Relaxed point defects in Pt4Zn5Mg3O16 (Cm)

Each is one defect in a periodic cell, named by the atoms that it adds and removes. Nearby atoms may have rearranged, and its site needn't be the most stable one. Unless it was free, the lattice is the bulk crystal's, which may come from another functional.

One interstitial O atom (Mg12O65Pt16Zn20, charge -2), loosely relaxed in r2SCAN:
113
Lattice="0 11.9642 0 -6.0952 5.9821 8.4818 6.1073 5.9821 8.5012" pbc="T T T"
O 1.163 5.983 1.798
O -0.017 1.568 2.01
O -0.018 10.398 2.011
Pt 1.512 2.934 2.152
O -0.096 4.142 2.16
O -0.098 7.823 2.164
Pt 1.509 9.032 2.153
Zn 0.082 5.984 3.348
Zn -0.006 11.966 3.441
O -1.681 2.949 4.108
O -1.681 9.016 4.109
O 1.615 2.988 4.153
O 1.615 8.978 4.155
O -1.677 11.965 4.235
Mg 3.053 4.501 4.275
O -1.594 5.982 4.342
Mg 3.053 7.464 4.276
O 1.64 11.964 4.325
O 1.686 5.983 4.444
Zn 3.009 10.491 4.378
Zn 3.009 13.439 4.379
Zn -0.047 8.969 5.204
Zn -0.047 14.96 5.203
O -3.061 10.58 6.226
Mg -1.54 11.965 6.236
O -3.061 13.349 6.226
O -3.021 4.623 6.35
Mg 1.514 11.965 6.318
O 0.006 4.616 6.418
O 3.044 4.614 6.353
Pt -1.523 5.982 6.369
Pt 1.555 5.982 6.41
O -3.02 7.341 6.35
O 0.006 7.348 6.417
O 3.045 7.35 6.353
O -0.019 10.552 6.448
O -0.019 13.378 6.448
O 3.085 10.627 6.453
Pt 4.607 11.965 6.465
O 3.085 13.303 6.454
Zn -3.071 14.915 7.349
Zn -3.07 9.013 7.35
Zn 3.069 8.96 7.418
Zn 3.069 14.969 7.42
O -4.54 11.963 8.099
O -4.733 5.982 8.333
O 4.735 5.982 8.348
O -1.427 5.982 8.408
O 1.375 5.982 8.448
Pt -0.036 10.453 8.445
O -1.408 11.965 8.41
O 1.332 11.965 8.416
Pt -0.037 13.477 8.447
Mg -0.018 7.429 8.467
O 1.357 8.976 8.54
O 4.757 11.965 8.504
O 1.356 14.954 8.539
Mg -0.018 16.501 8.467
O -4.697 8.94 8.575
O -1.415 8.973 8.553
O 4.732 8.956 8.564
O -4.697 14.989 8.576
O -1.415 14.958 8.552
O 4.732 14.973 8.566
Mg -5.93 10.617 8.657
Mg -5.928 13.31 8.66
Zn 3.079 11.964 9.446
Zn -3.057 17.946 9.411
Zn 3.014 17.947 9.41
Zn -3.174 11.965 9.527
O -0.008 7.573 10.539
O -0.025 10.306 10.524
O -0.023 13.623 10.524
O -0.009 16.358 10.537
O -3.036 7.58 10.633
O 2.953 7.561 10.61
Pt -1.54 8.915 10.617
Pt 1.497 8.926 10.59
Pt 4.531 8.881 10.603
O 3.035 10.26 10.59
O 3.034 13.67 10.591
Pt -1.537 15.012 10.616
Pt 1.496 15.005 10.589
Pt 4.53 15.048 10.604
O -3.035 16.348 10.631
O 2.952 16.369 10.608
O -3.039 10.217 10.668
O -3.04 13.713 10.669
Zn -0.027 17.948 11.845
Zn -0.016 11.964 11.906
O -1.647 8.943 12.62
O 1.611 8.931 12.589
O -1.647 14.986 12.62
O 1.611 14.999 12.587
O 1.669 17.948 12.647
O -1.674 11.965 12.742
O 1.664 11.964 12.733
Mg 3.051 16.493 12.703
Mg 3.051 19.401 12.703
Zn 3.025 10.472 12.775
Zn 3.025 13.457 12.776
O -1.622 17.946 12.923
Zn -0.005 15 13.712
Zn -0.005 20.892 13.713
Mg -1.505 11.964 14.728
Mg 1.536 11.964 14.734
Pt 1.564 17.945 14.709
O 0.018 10.539 14.905
O 0.019 13.389 14.905
O 0.036 16.585 14.926
O 0.037 19.306 14.925
Pt 0.009 13.473 16.904
Pt 0.009 22.421 16.904

One interstitial O atom (Mg12O65Pt16Zn20, charge -1, atomic moments summing to 0.9 μB), loosely relaxed in r2SCAN:
113
Lattice="0 11.9642 0 -6.0952 5.9821 8.4818 6.1073 5.9821 8.5012" pbc="T T T"
O -0.022 1.603 1.996
O -0.023 10.363 1.995
Pt 1.518 2.963 2.112
O -0.084 4.222 2.068
O -0.081 7.743 2.066
Pt 1.517 9.005 2.112
O 1.494 5.976 2.151
Zn 0.021 5.993 3.395
Zn -0.03 11.965 3.423
O -1.665 2.97 4.099
O 1.61 3.016 4.113
O -1.663 8.989 4.097
O 1.61 8.955 4.113
Mg -3.041 10.496 4.263
Zn 2.98 10.49 4.345
O -1.681 11.962 4.266
O 1.618 11.966 4.302
Mg -3.042 13.428 4.261
Zn 2.979 13.443 4.347
O -1.623 5.981 4.358
O 1.682 5.988 4.443
Zn -0.031 8.959 5.199
Zn -0.032 14.97 5.199
O 3.046 4.616 6.334
O 3.047 7.352 6.337
O -3.079 10.597 6.312
Mg -1.532 11.964 6.257
Mg 1.495 11.965 6.296
O -3.078 13.331 6.309
O -3.018 4.625 6.358
O 0.015 4.621 6.426
Pt -1.524 5.982 6.38
Pt 1.565 5.984 6.412
O -3.018 7.338 6.358
O 0.014 7.343 6.426
O -0.019 10.54 6.443
O 3.055 10.618 6.422
Pt 4.553 11.964 6.431
O 3.055 13.311 6.423
O -0.019 13.389 6.443
Zn -3.046 8.988 7.378
Zn 3.046 8.957 7.398
Zn -3.046 14.938 7.374
Zn 3.043 14.976 7.394
O -4.74 5.982 8.329
O 4.728 5.983 8.346
O -4.687 11.968 8.316
O -1.413 5.982 8.415
O 1.41 5.98 8.447
Pt -0.019 10.442 8.439
O -1.376 11.965 8.391
O 1.329 11.964 8.404
Pt -0.019 13.487 8.438
Mg 0.004 7.418 8.48
O -4.714 8.944 8.541
O 4.706 8.939 8.549
Mg -6.087 10.515 8.492
O 4.695 11.965 8.474
Mg -6.088 13.418 8.485
O -4.713 14.986 8.539
O 4.705 14.989 8.547
Mg 0.004 16.509 8.478
O -1.386 8.952 8.557
O 1.37 8.969 8.556
O -1.387 14.977 8.555
O 1.369 14.96 8.555
Zn 3.041 11.963 9.449
Zn -3.055 17.947 9.398
Zn 3.034 17.945 9.441
Zn -3.066 11.974 9.455
O -0.012 10.278 10.521
O -0.013 13.65 10.52
O 0.029 7.549 10.562
O -3.057 7.586 10.613
Pt -1.523 8.882 10.612
Pt 1.519 8.917 10.608
Pt 4.537 8.921 10.597
O -2.988 10.192 10.623
O 3.036 10.275 10.602
O -2.99 13.739 10.626
O 3.035 13.654 10.601
Pt -1.521 15.047 10.612
Pt 1.517 15.01 10.607
Pt 4.539 15.006 10.595
O -3.055 16.343 10.612
O 0.028 16.38 10.559
O 3 7.57 10.653
O 3.001 16.355 10.652
Zn -0.017 11.964 11.9
Zn -0.001 17.947 11.891
O -1.655 8.933 12.609
O 1.619 8.918 12.606
O -1.652 14.998 12.609
O 1.62 15.007 12.604
Mg -3.036 10.482 12.737
O -1.68 11.966 12.719
O 1.656 11.962 12.731
Mg -3.033 13.453 12.742
Zn 3.012 10.47 12.788
Zn 3.011 13.453 12.785
O 1.665 17.943 12.807
O -1.644 17.947 12.896
Zn -0.016 14.989 13.693
Zn -0.019 20.906 13.691
Mg -1.509 11.965 14.713
Mg 1.534 11.964 14.733
Pt 1.541 17.946 14.83
O 0.012 10.543 14.893
O 0.014 13.387 14.894
O -0.002 16.587 14.918
O -0.002 19.305 14.914
Pt 0.002 13.466 16.888
Pt 0.002 22.428 16.887

One interstitial Mg atom (Mg13O64Pt16Zn20, charge +2), loosely relaxed in r2SCAN:
113
Lattice="0 11.9642 0 -6.0952 5.9821 8.4818 6.1073 5.9821 8.5012" pbc="T T T"
Mg -0.007 4.514 0.016
O -0.008 10.275 1.921
O -0.013 1.573 2.005
O -0.019 7.644 1.98
O -0.025 4.262 2.104
Zn -0.028 11.632 3.251
Zn -0.005 6.919 3.752
O -1.527 2.959 4.105
O 1.469 3.014 4.112
O -1.586 8.917 4.073
O 1.539 8.884 4.077
Mg 3.054 4.464 4.288
Mg -2.987 10.5 4.292
Zn 2.954 10.479 4.348
O -1.512 12.072 4.35
Mg -3.039 13.435 4.305
Zn -0.053 4.387 4.376
O -1.529 5.92 4.41
O 1.549 5.937 4.384
O 1.449 12.085 4.368
Zn 3.021 13.407 4.351
Mg -0.007 13.681 4.727
Zn -0.024 9.05 5.339
O 3.006 4.606 6.333
O 3.034 7.34 6.327
O -3.047 10.576 6.33
O -3.053 13.295 6.34
O -3.015 4.623 6.362
O -0.003 4.653 6.422
Pt -1.543 5.99 6.441
Pt 1.544 5.986 6.424
O -3.039 7.336 6.368
O -0.001 7.356 6.445
O 3.046 10.579 6.392
Pt -4.55 11.934 6.379
Mg -1.542 11.913 6.404
Mg 1.529 11.907 6.417
Pt 4.555 11.928 6.425
O 3.05 13.276 6.406
O -0.005 10.527 6.531
O -0.003 13.251 6.573
Zn 3.036 8.931 7.411
Zn -3.049 8.97 7.401
Zn -3.001 14.927 7.362
Zn 2.989 14.944 7.378
O -4.747 5.954 8.33
O 4.737 5.952 8.334
O 1.419 5.962 8.444
O -4.68 11.937 8.422
O -1.423 5.964 8.46
Mg -0.005 7.402 8.528
O -4.716 8.924 8.54
Pt -0.007 10.41 8.521
O -1.363 11.924 8.492
O 1.348 11.924 8.503
O 4.686 11.938 8.462
Pt -0.007 13.443 8.526
O -4.701 14.951 8.495
O 4.693 14.952 8.51
Mg -0.006 16.463 8.476
O -1.395 8.943 8.594
O 1.38 8.939 8.599
O 4.702 8.924 8.553
O -1.384 14.927 8.589
O 1.368 14.926 8.593
Zn -3.071 17.933 9.426
Zn 3.06 17.932 9.422
Zn -3.082 11.93 9.482
Zn 3.069 11.933 9.494
Pt -4.563 14.931 10.531
Pt 4.547 14.94 10.545
O -3.067 7.586 10.642
O -0.017 7.57 10.616
Pt -4.589 8.933 10.573
Pt -1.549 8.912 10.639
Pt 1.524 8.897 10.644
Pt 4.563 8.918 10.585
O -0.006 10.257 10.581
O 3.038 13.633 10.643
O -0.003 13.65 10.586
Pt -1.54 14.984 10.637
Pt 1.523 15 10.639
O -3.083 16.297 10.648
O -0.015 16.33 10.594
O 3.042 7.565 10.671
O 3.054 10.247 10.657
O -3.08 10.262 10.661
O -3.058 13.614 10.653
O 3.069 16.315 10.666
Zn -0.037 11.95 11.942
Zn 0.01 17.914 11.938
O -1.689 8.921 12.638
O -1.671 14.97 12.634
O 1.639 15.033 12.636
O 1.64 20.865 12.643
O -1.72 11.937 12.724
O 1.657 11.967 12.74
Zn 2.944 10.46 12.817
Mg -3.011 13.44 12.773
Zn 2.943 13.475 12.839
O -1.668 17.901 12.886
O 1.698 17.93 12.853
Zn -0.018 14.975 13.716
Zn -0.026 20.877 13.701
Mg -1.523 11.947 14.718
Mg 1.52 11.956 14.747
O 0.003 10.53 14.863
O 0 13.365 14.897
O 0.009 16.567 14.939
O 0.004 19.262 14.901
Pt 0.002 22.391 16.843
Pt -0.002 13.443 16.89
Mg 0.007 19.368 16.922

One interstitial Zn atom (Mg12O64Pt16Zn21, charge +2), loosely relaxed in r2SCAN:
113
Lattice="0 11.9642 0 -6.0952 5.9821 8.4818 6.1073 5.9821 8.5012" pbc="T T T"
Mg -0.006 4.544 0.02
O -0.011 10.333 1.946
O -0.003 1.594 1.982
O -0.018 7.688 1.994
O -0.019 4.281 2.107
Zn -0.045 11.786 3.25
Zn -0.022 6.961 3.769
O -1.51 2.959 4.099
O 1.511 3.057 4.097
O -1.588 8.912 4.082
O 1.547 8.922 4.09
Zn -0.044 4.427 4.346
Mg 3.076 4.501 4.283
Mg -3.002 10.504 4.298
O -1.573 12.02 4.342
Mg -3.026 13.435 4.307
O -1.538 5.926 4.403
O 1.545 5.968 4.375
Zn 2.965 10.501 4.354
O 1.477 12.113 4.37
Zn 3.04 13.435 4.354
Zn 0.055 13.817 4.811
Zn -0.021 9.09 5.332
O 3.009 4.635 6.325
O 3.033 7.369 6.326
O -3.06 10.587 6.339
O -3.051 13.315 6.347
O -3.017 4.639 6.357
O 0.002 4.669 6.407
Pt -1.544 6.002 6.434
Pt 1.545 6.011 6.417
O -3.038 7.35 6.364
O -0.004 7.375 6.432
O 3.054 10.606 6.398
Mg -1.547 11.917 6.384
Mg 1.537 11.923 6.413
Pt -4.552 11.958 6.388
Pt 4.559 11.958 6.435
O 3.051 13.308 6.415
O -0.001 10.548 6.536
O -0.01 13.227 6.579
Zn -3.043 8.979 7.402
Zn 3.037 8.959 7.413
Zn -3.009 14.947 7.367
Zn 2.998 14.98 7.381
O -4.745 5.985 8.327
O 4.736 5.985 8.333
O 1.421 5.985 8.436
O -4.682 11.968 8.432
O -1.421 5.989 8.451
Mg -0.002 7.425 8.52
O -4.714 8.951 8.535
Pt -0.002 10.437 8.523
O -1.361 11.946 8.494
O 1.351 11.95 8.507
O 4.688 11.97 8.471
Pt -0.01 13.466 8.531
O -4.703 14.989 8.511
O 4.691 14.993 8.523
Mg -0.006 16.489 8.47
O -1.389 8.966 8.594
O 1.382 8.962 8.601
O 4.704 8.955 8.55
O -1.385 14.953 8.587
O 1.366 14.954 8.59
Zn -3.069 17.957 9.421
Zn 3.059 17.953 9.423
Zn -3.08 11.963 9.483
Zn 3.07 11.96 9.5
Pt -4.568 14.978 10.546
O -3.058 7.611 10.633
O -0.011 7.59 10.613
Pt -1.539 8.932 10.639
Pt 1.531 8.918 10.647
Pt 4.571 8.932 10.582
Pt -4.577 8.957 10.563
O 0.002 10.281 10.585
O -0.006 13.676 10.581
O 3.042 13.664 10.637
Pt -1.541 15.012 10.636
Pt 1.52 15.026 10.636
Pt 4.547 14.981 10.558
O -0.015 16.357 10.589
O 3.048 7.585 10.669
O -3.07 10.287 10.656
O 3.064 10.264 10.665
O -3.066 13.65 10.653
O -3.077 16.333 10.65
O 3.059 16.342 10.667
Zn -0.037 11.977 11.935
Zn 0.01 17.934 11.937
O 1.655 8.914 12.645
O -1.672 8.951 12.638
O -1.67 14.999 12.632
O 1.635 15.05 12.632
O -1.717 11.972 12.722
O 1.653 11.989 12.738
Zn 2.936 10.483 12.815
Mg -3.013 13.47 12.771
Zn 2.941 13.491 12.832
O -1.662 17.927 12.895
O 1.687 17.947 12.863
Zn -0.019 15.004 13.714
Zn -0.011 20.901 13.711
Mg -1.521 11.978 14.718
Mg 1.517 11.977 14.745
O 0.002 10.555 14.871
O 0.001 13.392 14.887
O 0.007 16.592 14.944
O 0.007 19.291 14.914
Pt 0 13.474 16.879
Mg 0.007 19.403 16.936
Pt 0.002 22.426 16.856

One interstitial Pt atom (Mg12O64Pt17Zn20, charge +2), loosely relaxed in r2SCAN:
113
Lattice="0 11.9642 0 -6.0952 5.9821 8.4818 6.1073 5.9821 8.5012" pbc="T T T"
O 0.006 1.712 1.736
O 0.016 10.276 1.945
O 0.001 4.393 1.953
O 0.002 7.584 2.031
Zn -0.005 5.937 3.352
Zn -0.014 10.831 3.857
O -1.498 2.882 3.979
O 1.514 2.874 3.962
O 1.567 9.056 4.085
O -1.47 9.157 4.077
Pt 0.013 13.443 4.139
Mg 3.038 4.499 4.253
Mg 3.058 7.456 4.261
Mg -3.009 10.52 4.277
Zn 3.062 10.466 4.346
O -1.493 12.052 4.349
Mg -3.038 13.476 4.257
Zn 3.074 13.463 4.316
O -1.627 5.995 4.395
O 1.624 5.979 4.365
O 1.455 12.02 4.368
Zn 0.029 8.827 5.378
Zn -0.23 15.048 5.82
O -2.978 4.609 6.329
O 3.004 4.595 6.3
O -3.016 7.355 6.332
O 3.024 7.351 6.293
O -3.023 10.641 6.303
Pt -4.526 11.998 6.343
O -3.019 13.363 6.31
Pt -1.542 6.009 6.434
Pt 1.562 5.992 6.408
O 3.053 10.645 6.371
Mg -1.528 11.97 6.413
Mg 1.54 11.977 6.416
Pt 4.567 11.991 6.392
O 3.052 13.335 6.378
O 0.015 7.328 6.522
O 0.013 10.532 6.462
O 0 4.708 6.585
O -0.009 13.343 6.683
Zn -3.014 9.006 7.341
Zn 3.027 8.967 7.349
Zn -3.031 14.956 7.413
Zn 3.024 14.975 7.416
O -4.749 5.997 8.266
O 4.761 5.996 8.274
O 1.458 5.993 8.447
O -4.711 9.018 8.395
O 4.719 9.015 8.419
O -4.653 11.992 8.379
O 4.69 11.991 8.42
O -1.425 5.997 8.466
Mg 0.014 7.422 8.542
Pt 0.01 10.434 8.477
O -1.349 11.942 8.493
O 1.366 11.947 8.498
O -4.708 14.958 8.509
O 4.717 14.957 8.525
O -1.377 8.97 8.554
O 1.395 8.966 8.561
Pt 0.006 13.45 8.626
O -1.361 14.956 8.615
O 1.373 14.954 8.629
Mg 0.015 16.54 8.612
Zn -3.103 17.957 9.396
Zn 3.119 17.962 9.4
Zn -3.066 11.965 9.47
Zn 3.081 11.979 9.477
Pt -4.569 9.01 10.441
Pt 4.592 9.006 10.463
O 0.013 10.287 10.542
Pt -4.562 14.919 10.543
O -3.074 7.642 10.559
O 0.007 7.607 10.597
O 3.094 7.632 10.605
Pt 1.55 8.944 10.608
Pt -1.532 8.951 10.602
O -3.043 10.311 10.636
O 3.059 10.307 10.631
Pt 4.596 14.934 10.56
O -3.09 16.312 10.608
O 3.122 16.338 10.641
O -3.029 13.631 10.653
O 0.022 13.704 10.705
O 3.058 13.653 10.656
Pt -1.528 15.014 10.664
Pt 1.561 15.032 10.668
O 0.009 16.361 10.656
Zn 0.025 17.983 11.922
Zn -0.04 11.99 11.96
O -1.655 8.973 12.6
O 1.68 8.955 12.607
O -1.728 11.944 12.694
O 1.655 11.976 12.71
O -1.654 14.97 12.65
O 1.717 15.04 12.654
Zn 2.988 10.533 12.759
Zn 3.002 13.453 12.794
O -1.669 17.954 12.847
O 1.723 17.978 12.814
Zn 0.031 14.987 13.679
Zn 0.007 20.934 13.674
Mg -1.512 11.956 14.67
Mg 1.527 11.967 14.697
O 0.009 13.354 14.74
O 0.015 10.546 14.867
O 0.028 16.639 14.854
O 0.022 19.317 14.878
Pt 0.011 13.516 16.744
Pt 0.013 22.429 16.85
Mg 0.022 16.535 16.886
Mg 0.019 19.399 16.932

O in place of one Mg atom (Mg11O65Pt16Zn20, charge +2), loosely relaxed in r2SCAN:
112
Lattice="0 11.9642 0 -6.0952 5.9821 8.4818 6.1073 5.9821 8.5012" pbc="T T T"
O 0.016 1.638 2.039
O 0.015 10.327 2.039
O 0.006 4.352 2.089
O 0.005 7.613 2.091
Zn -0.204 11.965 3.234
Zn 0.015 5.982 3.393
O -1.647 3.01 4.118
O 1.653 2.984 4.133
O -1.647 8.952 4.118
O 1.655 8.981 4.134
Zn -3.091 4.488 4.323
Zn -3.092 7.476 4.323
Mg -3.044 10.481 4.289
O -1.694 11.964 4.288
Mg -3.044 13.447 4.289
O -1.631 5.981 4.394
O 1.671 5.983 4.352
Zn 3.103 10.379 4.391
O 1.514 11.962 4.39
Zn 3.102 13.548 4.388
Zn -0.003 8.901 5.199
Zn -0.004 15.028 5.199
O 1.262 11.965 5.699
O 3.053 4.614 6.333
O 3.054 7.35 6.333
O -3.088 10.597 6.333
Mg -1.519 11.965 6.266
O -3.089 13.33 6.333
O -3.005 4.632 6.393
O 0.024 4.635 6.428
Pt -1.518 5.982 6.402
Pt 1.572 5.982 6.38
O -3.004 7.332 6.393
O 0.024 7.329 6.427
O 3.198 10.561 6.391
Pt -4.561 11.963 6.381
Pt 4.536 11.964 6.432
O 3.2 13.37 6.388
O -0.182 10.412 6.481
O -0.185 13.519 6.481
Zn 3.064 8.93 7.437
Zn -3.036 8.986 7.394
Zn -3.036 14.941 7.393
Zn 3.061 14.997 7.437
O -4.727 5.981 8.38
O -1.387 5.983 8.429
O 1.446 5.982 8.419
O 4.767 5.982 8.385
Pt 0.01 10.451 8.413
O -4.669 11.963 8.422
O -1.35 11.964 8.37
O 4.693 11.964 8.45
Pt 0.009 13.476 8.414
Mg 0.024 7.428 8.485
Mg -6.083 10.515 8.483
O 1.313 11.964 8.499
Mg -6.083 13.412 8.483
Mg 0.023 16.502 8.484
O -4.701 8.969 8.569
O -1.374 8.97 8.57
O 1.395 8.978 8.559
O 4.737 8.96 8.58
O -4.701 14.959 8.569
O -1.374 14.96 8.567
O 1.392 14.95 8.559
O 4.736 14.968 8.58
Zn -3.038 11.964 9.431
Zn 3.039 11.965 9.427
Zn -3.024 17.945 9.412
Zn 3.067 17.946 9.435
O 0.017 10.305 10.499
O 0.018 13.624 10.498
O 0.003 7.602 10.581
Pt 1.542 8.943 10.611
Pt -4.552 8.992 10.614
Pt -1.517 8.951 10.61
Pt 4.579 8.991 10.623
O -3.035 10.311 10.641
O 3.058 10.295 10.612
O -3.036 13.617 10.642
O 3.056 13.634 10.613
Pt -4.553 14.938 10.614
Pt 4.579 14.937 10.624
Pt -1.517 14.978 10.609
Pt 1.54 14.986 10.609
O 0.003 16.329 10.578
O -3.053 7.62 10.652
O 3.07 7.622 10.655
O -3.054 16.309 10.654
O 3.07 16.305 10.655
Zn 0.015 11.965 11.914
Zn -0.019 17.946 11.897
O 1.64 8.947 12.608
O -1.601 8.994 12.611
O -1.6 14.933 12.61
O 1.64 14.982 12.608
Mg -2.997 10.503 12.764
O -1.639 11.964 12.751
O 1.684 11.964 12.771
Mg -2.997 13.425 12.764
O -1.707 17.946 12.881
O 1.636 17.946 12.858
Zn 0.017 14.967 13.73
Zn 0.018 20.925 13.73
Mg -1.487 11.964 14.748
Mg 1.546 11.963 14.783
O 0.033 10.538 14.937
O 0.034 13.389 14.938
O -0.009 16.601 14.926
O -0.007 19.29 14.925
Pt 0.028 13.476 16.924
Pt 0.027 22.415 16.924

O in place of one Mg atom (Mg11O65Pt16Zn20, charge -2), loosely relaxed in r2SCAN:
112
Lattice="0 11.9642 0 -6.0952 5.9821 8.4818 6.1073 5.9821 8.5012" pbc="T T T"
O -0.047 1.776 2.056
O -0.015 4.417 2.105
O -0.015 7.548 2.107
O -0.047 10.189 2.056
Pt 1.537 3.073 2.159
Pt 1.537 8.892 2.162
O 1.569 11.966 2.57
Zn -0.199 11.963 3.272
Zn 0.002 5.982 3.464
O -1.655 3.039 4.134
O -1.654 8.925 4.134
O 1.747 11.964 4.059
O 1.626 3.069 4.16
O 1.627 8.896 4.162
Mg 3.091 4.52 4.341
Mg 3.091 7.444 4.342
Mg -3.03 10.465 4.302
O -1.704 11.965 4.271
Mg -3.03 13.465 4.302
Zn -3.112 4.513 4.366
O 1.664 5.982 4.421
Zn -3.111 7.454 4.368
O -1.629 5.982 4.468
Zn 3.002 10.427 4.473
Zn 2.998 13.5 4.478
Zn -0.018 8.934 5.262
Zn -0.019 14.994 5.261
O -3.065 10.604 6.338
Mg -1.435 11.965 6.251
O -3.064 13.326 6.337
O -3.034 4.624 6.449
O 3.045 4.628 6.396
Pt 1.547 5.981 6.448
O -3.034 7.341 6.449
O 3.046 7.334 6.397
O 3.202 10.545 6.411
Pt -4.544 11.965 6.381
Pt 4.588 11.962 6.44
O 3.194 13.371 6.417
O 0.001 4.636 6.503
Pt -1.544 5.982 6.489
O 0.002 7.326 6.503
O -0.162 10.427 6.456
O -0.16 13.501 6.454
Zn -3.011 9.011 7.427
Zn 3.057 8.97 7.435
Zn -3.011 14.919 7.425
Zn 3.06 14.955 7.431
O -4.751 5.982 8.393
O 4.757 5.982 8.443
Pt 0.023 10.464 8.417
O -4.656 11.964 8.425
O -1.345 11.965 8.363
O 1.342 11.965 8.378
Pt 0.022 13.465 8.413
O 1.408 5.981 8.494
Mg -0.022 7.438 8.549
Mg -6.088 10.527 8.487
O 4.709 11.963 8.479
Mg -6.088 13.401 8.488
Mg -0.022 16.489 8.548
O -1.448 17.946 8.541
O -4.708 8.994 8.586
O -1.381 8.999 8.608
O 1.392 8.977 8.587
O 4.731 8.994 8.593
O -4.707 14.935 8.588
O -1.38 14.932 8.606
O 4.731 14.935 8.593
O 1.393 14.952 8.585
Zn -3.017 11.964 9.425
Zn 3.002 11.965 9.358
Zn 3.051 17.946 9.486
Zn -3.091 17.947 9.605
O 0.075 10.375 10.54
O 0.078 13.554 10.537
O -0.002 7.637 10.622
Pt 1.538 8.978 10.635
Pt 4.556 9.062 10.632
O 3.01 10.362 10.641
O 3.01 13.568 10.64
Pt 4.556 14.866 10.633
Pt 1.54 14.953 10.633
O -0.003 16.293 10.619
O 3.072 7.649 10.67
O -2.995 7.773 10.657
Pt -1.498 9.031 10.656
O -3.027 10.379 10.688
O -3.028 13.548 10.689
Pt -1.496 14.892 10.653
O -2.993 16.155 10.663
O 3.074 16.28 10.669
Zn 0.009 11.965 11.932
Zn 0 17.946 11.928
O 1.634 8.947 12.641
O 1.634 14.984 12.639
O -1.622 9.01 12.655
O -1.619 14.914 12.653
O -1.644 11.963 12.809
O 1.643 11.966 12.853
O -1.632 17.944 12.901
O 1.676 17.948 12.851
Zn 0 14.96 13.752
Zn 0 20.931 13.752
Mg -1.49 11.963 14.797
Mg 1.529 11.964 14.833
O 0.04 16.566 14.946
O 0.038 19.326 14.947
O 0.018 10.55 14.977
O 0.018 13.378 14.978
Pt 0.016 13.495 16.974
Pt 0.016 22.398 16.971

O in place of one Mg atom (Mg11O65Pt16Zn20, charge -4), loosely relaxed in r2SCAN:
112
Lattice="0 11.9642 0 -6.0952 5.9821 8.4818 6.1073 5.9821 8.5012" pbc="T T T"
O 0.022 1.748 2.044
O 0.023 10.218 2.043
Pt 1.532 3.07 2.134
O 0.035 4.438 2.088
O 0.039 7.527 2.088
O -1.878 11.975 2.724
Zn 0.004 5.983 3.449
Zn -0.135 11.952 3.482
O -1.622 3.045 4.124
O 1.628 3.076 4.136
O -1.623 8.898 4.121
O 1.63 8.893 4.136
O 1.627 11.965 4.213
Mg 3.076 4.515 4.328
Mg 3.078 7.453 4.328
Zn 2.975 10.484 4.337
Mg -2.76 10.601 4.322
Mg -2.73 13.287 4.317
Zn 2.971 13.447 4.338
Zn -3.125 4.476 4.383
O 1.652 5.985 4.433
Zn -3.123 7.47 4.377
O -1.638 5.973 4.46
O -1.341 11.928 4.947
Zn -0.015 8.947 5.244
Zn -0.012 14.988 5.244
Mg 1.373 11.964 6.207
O -3.252 10.459 6.278
Pt -4.532 11.964 6.347
O -3.242 13.462 6.269
O 3.048 4.608 6.384
O 3.048 7.362 6.384
O 3.085 10.633 6.383
Pt 4.582 11.966 6.404
O 3.084 13.297 6.384
O -3.024 4.645 6.46
O 0.024 4.638 6.511
Pt -1.518 5.981 6.481
Pt 1.569 5.984 6.465
O -3.024 7.317 6.459
O 0.022 7.328 6.508
O 0.284 10.335 6.509
O 0.282 13.594 6.505
Zn -3.051 9.005 7.423
Zn 2.998 9.002 7.415
Zn -3.049 14.916 7.415
Zn 2.997 14.93 7.412
O -4.757 5.984 8.423
O 4.759 5.982 8.353
Pt -0.011 10.46 8.433
O -4.666 11.965 8.401
O -1.342 11.966 8.379
O 1.342 11.966 8.363
O 4.695 11.966 8.445
Pt -0.011 13.472 8.435
Pt 6.089 7.511 8.48
Mg -6.081 10.531 8.466
Mg -6.081 13.401 8.465
Pt 6.091 16.419 8.478
O -1.38 17.948 8.522
O 1.489 17.947 8.525
Mg 0.045 7.44 8.562
O -4.724 8.993 8.582
O -1.392 8.978 8.592
O 1.382 9 8.609
O 4.714 9.008 8.568
O -4.72 14.937 8.58
O 1.383 14.931 8.608
O 4.714 14.925 8.567
O -1.392 14.955 8.588
Mg 0.046 16.492 8.563
Zn -3.002 11.965 9.363
Zn 3.027 11.963 9.403
Zn -3.057 17.948 9.484
Zn 3.144 17.949 9.635
O -3.076 7.648 10.631
O -0.015 7.646 10.631
O 2.983 7.821 10.626
Pt -1.556 8.986 10.64
Pt 4.564 9.072 10.621
O -0.124 10.411 10.556
O 3.023 10.398 10.646
O -0.12 13.521 10.555
O 3.022 13.533 10.644
Pt -4.56 14.88 10.614
Pt -1.551 14.944 10.636
Pt 4.568 14.854 10.62
O 2.988 16.109 10.628
O -3.072 16.283 10.63
O -0.013 16.287 10.629
Pt 1.487 9.057 10.659
O -3.03 10.379 10.667
O -3.028 13.554 10.668
Pt 1.488 14.876 10.658
Zn -0.043 11.964 11.938
Zn 0.081 17.952 11.933
O -1.656 8.977 12.645
O 1.626 8.977 12.643
O -1.649 14.952 12.644
O 1.641 14.96 12.644
O -1.683 11.966 12.833
O 1.62 11.963 12.833
O 1.766 17.944 12.827
O -1.608 17.947 12.864
Zn 0.025 14.971 13.729
Zn 0.017 20.924 13.729
Mg -1.501 11.966 14.792
Mg 1.517 11.964 14.821
O 0.01 16.565 14.926
O 0.012 19.329 14.924
O 0.013 10.549 14.958
O 0.015 13.382 14.958
